Relaxed structures from a DFT study of gaseous W(CO)(PH3); name: carbonyl(phosphine)tungsten

They can include metastable forms and fragments. An ion may have rearranged or come apart. Learned potentials proposed many of the starting structures.

The neutral form of W(CO)(PH3) (1 C, 3 H, 1 O, 1 P and 1 W atoms, triplet), relaxed in ωB97X-D3(BJ):
7
pbc="F F F"
W 0.94 -1.303 1.045
C 1.545 0.449 0.775
O 1.858 1.56 0.565
P -0.706 -0.382 -0.29
H -0.991 -0.95 -1.557
H -0.597 0.967 -0.7
H -2.049 -0.341 0.162

The cation of W(CO)(PH3) (1 C, 3 H, 1 O, 1 P and 1 W atoms, charge +1, sextet), relaxed in ωB97X-D3(BJ):
7
pbc="F F F"
W 0.802 0.373 0.357
C 2.623 1.205 1.158
O 3.571 1.637 1.575
P -1.353 -0.621 -0.597
H -1.225 -1.82 -1.315
H -2.064 0.178 -1.507
H -2.355 -0.952 0.328

The anion of W(CO)(PH3) (1 C, 3 H, 1 O, 1 P and 1 W atoms, charge -1, doublet), relaxed in ωB97X-D3(BJ):
7
pbc="F F F"
W 1.036 -1.413 0.847
C 1.534 0.393 0.779
O 1.801 1.553 0.705
P -0.667 -0.382 -0.298
H -1.032 -0.759 -1.632
H -0.646 1.018 -0.56
H -2.025 -0.41 0.159
